Relaxed structures: Ibam Ba2ZnAs2(110) on Pnma BaCO3(001)

2 cells of Ba2ZnAs2(110) on 3 of BaCO3(001), with [1-11] along [1-10]; the film is strained by +4.6% and −3.1% in the plane and +0.1% along its normal. The learned potential PET-MAD placed the film on the substrate, for up to three pairs of terminations. DFT then relaxed up to 6 Å on each side of the interface, with the rest of the substrate held and the rest of the film rigid, and the same atoms of each slab alone.

The interface (32 As, 62 Ba, 30 C, 90 O and 16 Zn atoms), relaxed in r2SCAN+rVV10:
230
Lattice="5.3228 6.2714 0 -10.6455 6.2714 0 0 0 60.48" pbc="T T F"
O -6.656 7.044 7.352
O -1.334 7.044 7.352
O 3.989 7.044 7.352
Ba 1.331 1.686 7.451
Ba -3.992 7.957 7.451
Ba 1.331 7.957 7.451
O -5.533 3.614 8.223
O -2.456 3.624 8.218
O -0.21 3.614 8.223
O 2.867 3.624 8.218
O -5.533 9.886 8.223
O -2.456 9.895 8.218
C -6.654 6.865 8.614
C -1.331 6.866 8.614
C 3.991 6.866 8.614
C -1.334 3.666 8.841
C -6.656 9.937 8.841
C -1.334 9.937 8.841
O -0.215 0.532 9.273
O -7.767 6.813 9.279
O -5.538 6.804 9.273
O -2.444 6.813 9.279
O -0.215 6.804 9.273
O 2.879 6.813 9.279
O -1.335 3.779 10.137
O -6.657 10.05 10.137
O -1.335 10.05 10.137
Ba -3.993 4.746 10.252
Ba 1.329 4.746 10.252
Ba -3.993 11.017 10.252
Ba -1.33 1.553 11.719
Ba -6.653 7.824 11.719
Ba -1.33 7.824 11.719
O -3.993 2.549 11.873
O 1.33 2.549 11.873
O -3.993 8.821 11.873
O -8.194 5.743 12.618
O -5.113 5.743 12.618
O -2.871 5.743 12.618
O 0.21 5.743 12.618
O 2.452 5.743 12.618
O -5.113 12.015 12.618
C -3.992 2.607 13.16
C 1.331 2.607 13.16
C -3.992 8.878 13.16
C -9.315 5.742 13.267
C -3.992 5.742 13.267
C 1.331 5.742 13.267
O -2.871 2.608 13.809
O 0.21 2.608 13.809
O -8.194 8.879 13.809
O -5.113 8.879 13.809
O -2.871 8.879 13.809
O 0.21 8.879 13.809
O -9.315 5.693 14.56
O -3.992 5.693 14.56
O 1.331 5.693 14.56
Ba -6.653 4.678 14.695
Ba -1.331 4.678 14.695
Ba -6.653 10.949 14.695
Ba 1.331 1.594 16.191
Ba -3.992 7.865 16.191
Ba 1.331 7.865 16.191
O -6.653 6.849 16.326
O -1.331 6.849 16.326
O 3.992 6.849 16.326
O -5.532 3.664 17.078
O -2.452 3.664 17.078
O -0.21 3.664 17.078
O 2.871 3.664 17.078
O -5.533 9.935 17.078
O -2.452 9.935 17.078
C -6.653 6.8 17.62
C -1.331 6.8 17.62
C 3.992 6.8 17.62
C -1.331 3.665 17.726
C -6.653 9.936 17.726
C -1.331 9.936 17.726
O -0.21 0.528 18.268
O -7.774 6.8 18.268
O -5.533 6.8 18.268
O -2.452 6.8 18.268
O -0.21 6.8 18.268
O 2.871 6.8 18.268
O -1.331 3.714 19.019
O -6.653 9.985 19.019
O -1.331 9.985 19.019
Ba -3.992 4.729 19.155
Ba 1.331 4.729 19.155
Ba -3.992 11.001 19.155
Ba -1.331 1.542 20.65
Ba -6.653 7.814 20.65
Ba -1.331 7.814 20.65
O -3.992 2.558 20.786
O 1.331 2.558 20.786
O -3.992 8.829 20.786
O -8.194 5.743 21.537
O -5.113 5.743 21.537
O -2.871 5.743 21.537
O 0.21 5.743 21.537
O 2.452 5.743 21.537
O -5.113 12.015 21.537
C -3.992 2.607 22.079
C 1.331 2.607 22.079
C -3.992 8.878 22.079
C -9.315 5.742 22.185
C -3.992 5.742 22.185
C 1.331 5.742 22.185
O -2.871 2.608 22.727
O 0.21 2.608 22.727
O -8.194 8.879 22.727
O -5.113 8.879 22.727
O -2.871 8.879 22.727
O 0.21 8.879 22.727
O -9.313 5.695 23.471
O -3.992 5.715 23.476
O 1.328 5.684 23.47
Ba -6.668 4.705 23.632
Ba -1.317 4.682 23.615
Ba 3.983 4.704 23.612
Ba 1.307 1.592 25.128
Ba 1.317 7.794 25.121
Ba -3.971 7.942 25.115
O 3.948 6.842 25.27
O -6.705 6.859 25.347
O -1.285 6.752 25.429
O -5.664 3.542 25.93
O -2.364 3.571 25.904
O -5.526 10.007 25.946
O -0.135 3.714 25.999
O 2.875 3.684 25.968
O -2.556 10.018 26.067
C -1.272 3.696 26.599
C 3.96 6.84 26.568
C -6.682 6.884 26.64
C -6.642 9.896 26.592
C -1.279 6.851 26.721
C -1.414 9.898 26.664
O -0.241 0.615 27.185
O 2.834 6.827 27.205
O -5.534 6.972 27.235
O -7.768 6.851 27.321
O -2.399 7.015 27.339
O -0.167 6.816 27.375
Ba -4.022 4.885 27.601
O -1.346 3.853 27.869
O -6.625 9.785 27.865
O -1.326 9.921 27.937
Ba -4.108 11.131 28.114
Ba 1.434 4.63 28.205
Ba -2.426 2.084 29.658
Ba -5.879 8.077 29.799
Ba -1.391 7.726 29.933
As 3.838 5.411 30.51
As -3.833 5.559 30.549
As -3.343 9.664 31.482
As -0.371 3.091 31.733
Ba -9.302 6.678 31.713
Zn -2.238 4.651 32.194
Zn -5.696 10.284 32.263
Zn 3.627 7.186 32.394
Zn -3.954 7.269 32.364
As 1.233 7.927 32.635
As -6.54 7.939 32.913
Ba -5.715 4.487 33.122
Ba 1.908 4.714 33.233
As -2.91 5.928 34.241
As 4.943 5.866 34.225
Ba -1.616 2.841 34.978
Ba -4.277 9.113 34.978
Ba -8.307 7.292 35.689
Ba -0.323 7.292 35.689
As -6.943 4.157 36.531
As 1.041 4.157 36.531
Ba -3.995 5.484 37.359
Ba 3.989 5.484 37.359
As -3.312 2.044 37.813
As -5.974 8.316 37.813
Zn 2.32 2.858 38.395
Zn -7.026 5.978 38.401
Zn 0.958 5.978 38.401
Zn -0.341 9.13 38.395
As -9.377 6.792 38.981
As -1.393 6.792 38.981
Ba -0.709 3.353 39.438
Ba -3.37 9.624 39.438
As -5.741 4.679 40.262
As 2.243 4.679 40.262
Ba -7.042 7.81 41.107
Ba 0.942 7.81 41.107
Ba -3.087 5.989 41.817
Ba 4.897 5.989 41.817
As -1.723 2.854 42.66
As -4.385 9.126 42.66
Ba -6.76 4.181 43.488
Ba 1.225 4.182 43.488
As -8.738 7.013 43.941
As -0.754 7.013 43.941
Zn -0.444 1.555 44.523
Zn -1.806 4.675 44.529
Zn -3.106 7.827 44.523
Zn -4.468 10.946 44.529
As -4.158 5.489 45.109
As 3.826 5.489 45.109
Ba -3.473 2.05 45.567
Ba -6.135 8.321 45.567
As -0.522 3.376 46.39
As -3.183 9.647 46.39
Ba -9.806 6.507 47.235
Ba -1.822 6.507 47.235
Ba -5.852 4.686 47.946
Ba 2.132 4.686 47.946
As -7.147 7.846 48.758
As 0.837 7.846 48.758
Ba -1.461 2.936 49.717
Ba -4.122 9.207 49.717
As -3.454 5.717 50.096
As 4.53 5.717 50.096
Zn -4.522 3.351 50.587
Zn -5.827 6.606 50.566
Zn 2.157 6.606 50.566
Zn -7.183 9.622 50.587
As -6.846 4.279 51.201
As 1.138 4.279 51.201
Ba -8.793 7.062 51.629
Ba -0.809 7.062 51.629
As -3.271 2.082 52.457
As -5.932 8.353 52.457
Ba -4.614 5.205 53.131
Ba 3.37 5.205 53.131

The strained slab of Ibam Ba2ZnAs2(110) alone (32 As, 32 Ba and 16 Zn atoms), relaxed in r2SCAN+rVV10:
80
Lattice="5.3228 6.2714 0 -10.6455 6.2714 0 0 0 38.4" pbc="T T F"
Ba -2.942 2.34 7.533
Ba -5.606 8.618 7.533
As -4.28 5.48 8.197
As 3.706 5.48 8.197
Ba -9.394 6.763 9.04
Ba -1.415 6.77 9.039
As -0.695 3.288 9.453
As -3.357 9.56 9.455
Zn -3.021 4.2 10.06
Zn -4.377 7.236 10.084
Zn 3.613 7.237 10.085
Zn -5.685 10.471 10.064
As -6.768 8.107 10.566
As 1.218 8.105 10.566
Ba -6.068 4.625 10.924
Ba 1.913 4.629 10.922
As -3.066 5.985 11.91
As 4.919 5.985 11.912
Ba -1.697 2.873 12.718
Ba -4.358 9.144 12.718
Ba -8.388 7.323 13.429
Ba -0.404 7.323 13.429
As -7.024 4.188 14.271
As 0.96 4.188 14.271
Ba -4.076 5.516 15.099
Ba 3.908 5.516 15.099
As -3.393 2.075 15.553
As -6.055 8.347 15.553
Zn 2.239 2.889 16.134
Zn -7.107 6.009 16.14
Zn 0.877 6.009 16.14
Zn -0.422 9.161 16.134
As -9.458 6.823 16.721
As -1.474 6.823 16.721
Ba -0.79 3.384 17.178
Ba -3.451 9.655 17.178
As -5.822 4.71 18.001
As 2.162 4.71 18.001
Ba -7.123 7.841 18.846
Ba 0.861 7.841 18.846
Ba -3.168 6.02 19.557
Ba 4.816 6.02 19.557
As -1.804 2.885 20.399
As -4.465 9.157 20.399
Ba -6.84 4.213 21.227
Ba 1.144 4.213 21.227
As -8.819 7.044 21.681
As -0.835 7.044 21.681
Zn -0.525 1.587 22.263
Zn -1.887 4.706 22.269
Zn -3.187 7.858 22.263
Zn -4.548 10.977 22.269
As -4.239 5.52 22.849
As 3.745 5.52 22.849
Ba -6.216 8.352 23.306
Ba 1.768 8.352 23.306
As -0.603 3.407 24.13
As -3.264 9.678 24.13
Ba -9.887 6.538 24.974
Ba -1.903 6.538 24.974
Ba -5.933 4.717 25.685
Ba 2.051 4.717 25.685
As -7.228 7.878 26.497
As 0.757 7.878 26.497
Ba -1.542 2.967 27.457
Ba -4.203 9.239 27.457
As -3.535 5.748 27.836
As 4.449 5.748 27.836
Zn -4.603 3.382 28.327
Zn -5.907 6.637 28.305
Zn 2.077 6.637 28.305
Zn -7.264 9.654 28.327
As -6.927 4.31 28.941
As 1.057 4.31 28.941
Ba -8.874 7.093 29.368
Ba -0.89 7.093 29.368
As -3.351 2.113 30.196
As -6.013 8.384 30.196
Ba -4.695 5.236 30.871
Ba 3.289 5.236 30.871
